Relaxed crystal structures

Li2Sn(OH)6·2H2O (P21/c), relaxed in r2SCAN+rVV10:
{"group": "P2_1/c", "cell": {"a": 6.043, "b": 10.284, "c": 5.957, "beta": 117.98}, "sites": [["Li", "4e", 0.3274, 0.0665, 0.655], ["Sn", "2a", 0, 0, 0], ["O", "4e", 0.0896, 0.1164, 0.7721], ["O", "4e", 0.2111, 0.1202, 0.3074], ["O", "4e", 0.3261, 0.6057, 0.6051], ["O", "4e", 0.3497, 0.6281, 0.1792], ["H", "4e", 0.0646, 0.6226, 0.8895], ["H", "4e", 0.1507, 0.2103, 0.2885], ["H", "4e", 0.3014, 0.6972, 0.6328], ["H", "4e", 0.3594, 0.6242, 0.3515], ["H", "4e", 0.477, 0.1314, 0.3036]]}

SrBr2·6H2O (P321), relaxed in r2SCAN+rVV10:
{"group": "P321", "cell": {"a": 8.15, "c": 4.066}, "sites": [["Sr", "1a", 0, 0, 0], ["Br", "2d", "1/3", "2/3", 0.4407], ["O", "3e", 0.3135, 0, 0], ["O", "3f", 0.786, 0, 0.5], ["H", "6g", 0.433, 0.0954, 0.9044], ["H", "6g", 0.767, 0.1088, 0.4789]]}

MgBr2·6H2O (C2/m), relaxed in r2SCAN+rVV10:
{"group": "C2/m", "cell": {"a": 10.144, "b": 7.032, "c": 6.25, "beta": 92.87}, "sites": [["Mg", "2a", 0, 0, 0], ["Br", "4i", 0.3149, 0, 0.6095], ["O", "4i", 0.1946, 0, 0.109], ["O", "8j", 0.953, 0.2111, 0.2119], ["H", "4i", 0.2324, 0, 0.2553], ["H", "4i", 0.2668, 0, 0.0135], ["H", "8j", 0.0182, 0.2991, 0.2756], ["H", "8j", 0.8815, 0.2001, 0.3086]]}

SrI2·6H2O (P321), relaxed in r2SCAN+rVV10:
{"group": "P321", "cell": {"a": 8.522, "c": 4.193}, "sites": [["Sr", "1a", 0, 0, 0], ["I", "2d", "1/3", "2/3", 0.4526], ["O", "3e", 0.2985, 0, 0], ["O", "3f", 0.7989, 0, 0.5], ["H", "6g", 0.4135, 0.0912, 0.909], ["H", "6g", 0.7801, 0.1035, 0.4776]]}

Mg(C2H3O2)2·2H2O (C2/c), relaxed in r2SCAN+rVV10:
{"group": "C2/c", "cell": {"a": 12.273, "b": 5.481, "c": 10.823, "beta": 91.62}, "sites": [["Mg", "4e", 0, 0.0725, 0.25], ["O", "8f", 0.0818, 0.1762, 0.0896], ["O", "8f", 0.1152, 0.3725, 0.2621], ["O", "8f", 0.091, 0.8277, 0.3436], ["C", "8f", 0.1237, 0.3592, 0.146], ["C", "8f", 0.1759, 0.5587, 0.0748], ["H", "8f", 0.1043, 0.6585, 0.3164], ["H", "8f", 0.089, 0.8272, 0.4349], ["H", "8f", 0.2274, 0.6724, 0.1346], ["H", "8f", 0.2234, 0.484, 0.0002], ["H", "8f", 0.1112, 0.671, 0.0325]]}

Zn(C2H3O2)2·2H2O (C2/c), relaxed in r2SCAN+rVV10:
{"group": "C2/c", "cell": {"a": 12.205, "b": 5.527, "c": 10.705, "beta": 91.91}, "sites": [["Zn", "4e", 0, 0.0571, 0.25], ["O", "8f", 0.0804, 0.1807, 0.0935], ["O", "8f", 0.1167, 0.3851, 0.2648], ["O", "8f", 0.0988, 0.8323, 0.3457], ["C", "8f", 0.1228, 0.3661, 0.1481], ["C", "8f", 0.1729, 0.5607, 0.0719], ["H", "8f", 0.108, 0.6624, 0.3173], ["H", "8f", 0.0903, 0.8307, 0.4375], ["H", "8f", 0.2239, 0.6795, 0.1301], ["H", "8f", 0.2212, 0.4835, -0.002], ["H", "8f", 0.1068, 0.6659, 0.0265]]}

Sn(C2H6)(HF)2F2·2H2O (P1), relaxed in r2SCAN+rVV10:
{"group": "P1", "cell": {"a": 5.276, "b": 6.279, "c": 6.668, "alpha": 64.64, "beta": 94.45, "gamma": 92.97}, "sites": [["Sn", "1a", -0.0194, -0.0585, 0.4751], ["F", "1a", 0.2024, 0.1957, 0.2327], ["F", "1a", 0.6953, 0.832, 0.2905], ["F", "1a", 0.309, 0.593, -0.0485], ["F", "1a", 0.8383, 0.7046, 0.0324], ["O", "1a", 0.2034, 0.7141, 0.3415], ["O", "1a", 0.709, 0.256, 0.304], ["H", "1a", 0.2447, 0.4403, 0.0464], ["H", "1a", 0.7608, 0.7642, 0.1278], ["H", "1a", 0.3851, 0.754, 0.3273], ["H", "1a", 0.5293, 0.2252, 0.2758], ["H", "1a", 0.1408, 0.7111, 0.2014], ["H", "1a", 0.7574, 0.4052, 0.1833], ["C", "1a", 0.4882, 0.1829, 0.7684], ["C", "1a", 0.7352, 0.3164, 0.7764], ["H", "1a", -0.1299, 0.2063, 0.9087], ["H", "1a", 0.392, 0.1242, 0.9231], ["H", "1a", 0.3572, 0.2947, 0.6333], ["H", "1a", 0.828, 0.3785, 0.6199], ["H", "1a", 0.5221, 1.0254, 0.7441], ["H", "1a", 0.6989, 0.4698, 0.8065]]}

Ti(NH3)2(CH4)F4·H2O (P1), relaxed in r2SCAN+rVV10:
{"group": "P1", "cell": {"a": 5.006, "b": 5.535, "c": 7.722, "alpha": 64.57, "beta": 86.89, "gamma": 77.88}, "sites": [["Ti", "1a", -0.0837, 0.041, 0.0005], ["N", "1a", 0.1604, 0.1286, 0.1796], ["N", "1a", 0.6749, 0.9233, 0.839], ["F", "1a", 0.7399, -0.1357, 0.2156], ["F", "1a", 0.1642, 0.726, 0.0321], ["F", "1a", 0.1074, 1.2292, 0.7862], ["F", "1a", 0.6545, 0.3559, 0.9358], ["H", "1a", 0.1062, 0.0432, 0.3195], ["H", "1a", 0.1483, 0.3327, 0.1379], ["H", "1a", 0.3629, 0.0448, 0.1804], ["H", "1a", 0.7926, 0.8994, 0.7324], ["H", "1a", 0.6236, 0.7399, 0.9211], ["H", "1a", 0.4985, 1.0635, 0.7819], ["O", "1a", 1.1195, 0.7758, 0.6119], ["H", "1a", 0.5851, 1.104, 0.4386], ["H", "1a", 1.1081, 0.5852, 0.6552], ["C", "1a", 0.5758, 0.3199, 0.3977], ["H", "1a", 0.2553, 0.7669, 0.6996], ["H", "1a", 0.5895, 0.4243, 0.2431], ["H", "1a", 0.3824, 0.4111, 0.4384], ["H", "1a", 0.7445, 0.3453, 0.4674]]}

(C2H6)(CH4)(AsClF2)·2HF (P1), relaxed in r2SCAN+rVV10:
{"group": "P1", "cell": {"a": 6.726, "b": 6.601, "c": 5.488, "alpha": 95.35, "beta": 87.98, "gamma": 70.95}, "sites": [["As", "1a", 0.007, -0.0802, 0.0047], ["Cl", "1a", 0.9949, 0.9757, 0.4021], ["F", "1a", 0.2145, 1.0256, 0.9518], ["F", "1a", 0.8186, 0.1655, 0.9678], ["F", "1a", 0.6, 0.8375, 0.0397], ["F", "1a", 0.3705, 0.5828, 0.049], ["H", "1a", 0.4707, 0.9388, 0.0052], ["H", "1a", 0.4844, 0.6354, 0.0578], ["C", "1a", 0.4205, 0.2114, 0.5184], ["C", "1a", 0.2078, 0.3895, 0.5426], ["H", "1a", 0.5066, 0.2168, 0.6826], ["H", "1a", 0.519, 0.227, 0.3636], ["H", "1a", 0.4031, 0.0524, 0.4898], ["H", "1a", 0.1235, 0.3871, 0.3765], ["H", "1a", 0.1076, 0.3739, 0.6957], ["H", "1a", 0.2265, 0.5477, 0.573], ["C", "1a", 0.6734, 0.5853, 0.5146], ["H", "1a", 0.714, 0.4797, 0.6592], ["H", "1a", 0.7292, 0.488, 0.3387], ["H", "1a", 0.7484, 0.7084, 0.5378], ["H", "1a", 0.503, 0.6617, 0.5212]]}

(C2H6)(CH4)(HCl)2(PBrF2) (P1), relaxed in r2SCAN+rVV10:
{"group": "P1", "cell": {"a": 8.433, "b": 5.94, "c": 6.024, "alpha": 87.45, "beta": 96.76, "gamma": 68.35}, "sites": [["P", "1a", 0.0904, -0.0775, 0.0838], ["Br", "1a", 0.304, -0.131, 0.366], ["F", "1a", 0.9741, 0.1957, 0.1092], ["F", "1a", 0.181, 0.9793, -0.1155], ["Cl", "1a", 0.3583, 0.3683, 0.8917], ["Cl", "1a", 0.6301, 0.7288, 0.938], ["H", "1a", 0.5204, -0.0496, 0.936], ["H", "1a", 0.9675, 0.5157, 0.7056], ["C", "1a", 0.9793, 0.5578, 0.532], ["C", "1a", 0.7751, 1.1633, 0.6136], ["H", "1a", 0.6973, 1.0443, 0.298], ["H", "1a", 0.0737, 0.4, 0.473], ["H", "1a", 0.8547, 0.6064, 0.4277], ["H", "1a", 0.7833, 1.0039, 0.7191], ["H", "1a", 0.9049, 1.1379, 0.581], ["H", "1a", 0.0225, 0.7091, 0.5239], ["C", "1a", 0.6535, 0.2007, 0.3959], ["H", "1a", 0.6456, 0.3611, 0.2925], ["H", "1a", 0.732, 0.3213, 0.7092], ["H", "1a", 0.467, 0.4759, 0.9194], ["H", "1a", 0.523, 0.2274, 0.4269]]}

(C2H6)(CH4)(HCl)2(PClF2) (P1), relaxed in r2SCAN+rVV10:
{"group": "P1", "cell": {"a": 9.462, "b": 5.652, "c": 5.497, "alpha": 87.39, "beta": 99.61, "gamma": 71.58}, "sites": [["P", "1a", 0.1086, -0.1175, 0.0938], ["Cl", "1a", 0.2986, -0.1326, 0.3505], ["F", "1a", 0.9951, 0.1304, 0.164], ["F", "1a", 0.1485, 1.0076, -0.1377], ["Cl", "1a", 0.3542, 0.3569, 0.885], ["Cl", "1a", 0.604, 0.7198, 0.9378], ["H", "1a", 0.5119, -0.0535, 0.9362], ["H", "1a", 0.9776, 0.5196, 0.7175], ["C", "1a", 0.9874, 0.5796, 0.5317], ["C", "1a", 0.7531, 0.1557, 0.6907], ["H", "1a", 0.7013, 0.1406, 0.2942], ["H", "1a", 0.0686, 0.4272, 0.4632], ["H", "1a", 0.8772, 0.6325, 0.4081], ["H", "1a", 0.8256, -0.0396, 0.7367], ["H", "1a", 0.8256, 0.271, 0.6803], ["H", "1a", 0.0274, 0.7404, 0.5421], ["C", "1a", 0.6414, 0.1895, 0.448], ["H", "1a", 0.5662, 0.3835, 0.4047], ["H", "1a", 0.6952, 0.2077, 0.846], ["H", "1a", 0.4481, 0.4838, 0.9055], ["H", "1a", 0.5704, 0.0709, 0.4547]]}

(C2H6)(CH4)(HCl)2(PBrF2) (P1), relaxed in r2SCAN+rVV10:
{"group": "P1", "cell": {"a": 9.59, "b": 5.576, "c": 5.643, "alpha": 87.93, "beta": 100.17, "gamma": 71.47}, "sites": [["P", "1a", 0.0973, -0.1139, 0.0919], ["Br", "1a", 0.2994, -0.1203, 0.3665], ["F", "1a", 0.9804, 0.1319, 0.1607], ["F", "1a", 0.1328, 0.0184, -0.1322], ["Cl", "1a", 0.3524, 0.3585, 0.8917], ["Cl", "1a", 0.604, 0.7174, 0.947], ["H", "1a", 0.5122, -0.0539, 0.9499], ["H", "1a", 0.9779, 0.5177, 0.7059], ["C", "1a", 0.9883, 0.5797, 0.5265], ["C", "1a", 0.7484, 0.1564, 0.6881], ["H", "1a", 0.7036, 0.1387, 0.3004], ["H", "1a", 0.0712, 0.4272, 0.462], ["H", "1a", 0.8802, 0.629, 0.4028], ["H", "1a", 0.8271, -0.0369, 0.734], ["H", "1a", 0.8129, 0.2856, 0.6825], ["H", "1a", 0.025, 0.7456, 0.5397], ["C", "1a", 0.642, 0.1783, 0.448], ["H", "1a", 0.5598, 0.369, 0.4051], ["H", "1a", 0.6882, 0.2006, 0.8366], ["H", "1a", 0.4455, 0.4865, 0.9137], ["H", "1a", 0.5804, 0.0442, 0.451]]}

(C2H6)(CH4)(HCl)2(PBrF2) (P-1), relaxed in r2SCAN+rVV10:
{"group": "P-1", "cell": {"a": 18.641, "b": 5.145, "c": 5.8, "alpha": 89.56, "beta": 86.82, "gamma": 90.19}, "sites": [["P", "2i", 0.1229, 0.5959, 0.4426], ["Br", "2i", 0.2156, 0.7429, 0.6362], ["F", "2i", 0.0619, 0.7797, 0.5491], ["F", "2i", 0.1383, 0.7586, 0.2121], ["Cl", "2i", 0.2455, 0.2294, 0.1343], ["Cl", "2i", 0.3682, 0.7294, 0.0529], ["H", "2i", 0.3215, 0.9141, 0.0985], ["H", "2i", 0.2925, 0.418, 0.1007], ["C", "2i", 0.0617, 0.2615, 0.9295], ["H", "2i", 0.0424, 0.2016, 0.1027], ["H", "2i", 0.1083, 0.1461, 0.8748], ["H", "2i", 0.0192, 0.2308, 0.8112], ["H", "2i", 0.0763, 0.4665, 0.931], ["C", "2i", 0.4569, 0.2709, 0.713], ["C", "2i", 0.3936, 0.2181, 0.5652], ["H", "2i", 0.407, 0.2673, 0.3841], ["H", "2i", 0.5038, 0.1572, 0.6558], ["H", "2i", 0.4727, 0.4755, 0.7051], ["H", "2i", 0.3464, 0.3324, 0.6202], ["H", "2i", 0.4444, 0.2202, 0.8943], ["H", "2i", 0.3779, 0.0132, 0.5728]]}

(C2H6)(CH4)(HCl)2(PBrF2) (P1), relaxed in r2SCAN+rVV10:
{"group": "P1", "cell": {"a": 5.407, "b": 6.005, "c": 8.939, "alpha": 79.05, "beta": 74.73, "gamma": 84.55}, "sites": [["C", "1a", 0, 0, 0], ["C", "1a", 0.1869, 0.8946, 0.3626], ["C", "1a", 0.3844, 0.0604, 0.2604], ["H", "1a", 0.1751, 0.8848, 0.4875], ["H", "1a", 0.2002, 0.0176, 0.9354], ["H", "1a", 0.2375, 0.7242, 0.3345], ["H", "1a", 0.3256, 0.2351, 0.2773], ["H", "1a", 0.3766, 0.3769, 0.5228], ["H", "1a", 0.4132, 0.0545, 0.1357], ["H", "1a", 0.5703, 0.021, 0.2881], ["H", "1a", 0.8889, 0.971, 0.9207], ["H", "1a", 0.8981, 0.4278, 0.4561], ["H", "1a", 0.9278, 0.1557, 0.0459], ["H", "1a", 0.9823, 0.858, 0.0975], ["H", "1a", 0.9959, 0.943, 0.3444], ["P", "1a", 0.4025, 0.546, 0.8966], ["Br", "1a", 0.602, 0.8012, 0.6926], ["Cl", "1a", 0.157, 0.3399, 0.6252], ["Cl", "1a", 0.766, 0.4478, 0.3513], ["F", "1a", 0.5377, 0.5913, 0.0243], ["F", "1a", 0.5756, 0.3291, 0.8514]]}

(C2H6)(CH4)(HCl)2(PCl2F) (P1), relaxed in r2SCAN+rVV10:
{"group": "P1", "cell": {"a": 5.512, "b": 6.01, "c": 9.241, "alpha": 78.19, "beta": 71.17, "gamma": 82.07}, "sites": [["C", "1a", 0, 0, 0.931], ["C", "1a", 0.1577, 0.8691, 0.2863], ["C", "1a", 0.3608, 0.0322, 0.19], ["H", "1a", 0.1302, 0.8537, 0.4102], ["H", "1a", 0.1977, 0.0095, 0.8559], ["H", "1a", 0.2133, 0.699, 0.2558], ["H", "1a", 0.3011, 0.2063, 0.2121], ["H", "1a", 0.3411, 0.3554, 0.4462], ["H", "1a", 0.3993, 0.0368, 0.0659], ["H", "1a", 0.5427, -0.0183, 0.2156], ["H", "1a", 0.8736, 1.0066, 0.8607], ["H", "1a", 0.8683, 0.3979, 0.3795], ["H", "1a", 0.9461, 0.1436, 0.9933], ["H", "1a", 0.9819, 0.8418, 0.0146], ["H", "1a", 0.9721, 0.9251, 0.2667], ["P", "1a", 0.379, 0.524, 0.7913], ["Cl", "1a", 0.5244, 0.7608, 0.5961], ["Cl", "1a", 0.1152, 0.3195, 0.5453], ["Cl", "1a", 0.7433, 0.4199, 0.2789], ["Cl", "1a", 0.5894, 0.5774, 0.9275], ["F", "1a", 0.5446, 0.3041, 0.7308]]}

(C2H6)(CH4)(HCl)2(PCl2F) (P-1), relaxed in r2SCAN+rVV10:
{"group": "P-1", "cell": {"a": 19.517, "b": 5.432, "c": 5.414, "alpha": 88.65, "beta": 86.96, "gamma": 92.36}, "sites": [["P", "2i", 0.1552, 0.5606, 0.4222], ["Cl", "2i", 0.2398, 0.7003, 0.5936], ["Cl", "2i", 0.0806, 0.7855, 0.5613], ["F", "2i", 0.1703, 0.6992, 0.1621], ["Cl", "2i", 0.2622, 0.1901, 0.0841], ["Cl", "2i", 0.3759, 0.705, 0.0308], ["H", "2i", 0.3325, 0.879, 0.0635], ["H", "2i", 0.3056, 0.38, 0.059], ["C", "2i", 0.0671, 0.2547, 0.9783], ["H", "2i", 0.0623, 0.0831, 0.0869], ["H", "2i", 0.1206, 0.2891, 0.9151], ["H", "2i", 0.0355, 0.2406, 0.819], ["H", "2i", 0.0497, 0.4061, 1.0907], ["C", "2i", 0.4573, 0.2484, 0.7197], ["C", "2i", 0.4006, 0.2147, 0.5394], ["H", "2i", 0.4209, 0.244, 0.3484], ["H", "2i", 0.498, 0.1197, 0.6855], ["H", "2i", 0.4808, 0.4345, 0.7053], ["H", "2i", 0.3601, 0.3449, 0.5711], ["H", "2i", 0.4379, 0.2163, 0.9113], ["H", "2i", 0.377, 0.0288, 0.5546]]}

(C2H6)(CH4)(HCl)2(PCl2F) (P1), relaxed in r2SCAN+rVV10:
{"group": "P1", "cell": {"a": 5.185, "b": 7.506, "c": 7.884, "alpha": 83.27, "beta": 74.74, "gamma": 87.79}, "sites": [["P", "1a", 0.2937, 0.5848, 0.8493], ["Cl", "1a", 0.5705, 0.7214, 0.643], ["Cl", "1a", 0.4949, 0.3441, 0.8718], ["F", "1a", 0.3652, 0.6674, 1.0076], ["Cl", "1a", 0.1426, 0.3748, 0.5229], ["H", "1a", 0.371, 0.4087, 0.4067], ["Cl", "1a", 0.7683, 0.4587, 0.2175], ["H", "1a", 0.9033, 0.4325, 0.3373], ["C", "1a", -0.0319, 0, 0.9005], ["H", "1a", 0.1745, -0.0012, 0.821], ["H", "1a", 0.8345, 0.006, 0.814], ["H", "1a", 0.9358, 0.1168, -0.0262], ["H", "1a", -0.074, 0.8794, -0.0057], ["C", "1a", 0.1051, 0.925, 0.3561], ["C", "1a", 0.3874, -0.0297, 0.2463], ["H", "1a", 0.0962, 0.8999, 0.4968], ["H", "1a", 0.0333, 0.8049, 0.3173], ["H", "1a", 0.9642, 1.0336, 0.3397], ["H", "1a", 0.462, 0.0891, 0.2854], ["H", "1a", 0.3962, -0.0035, 0.1059], ["H", "1a", 0.526, 0.8601, 0.2615]]}
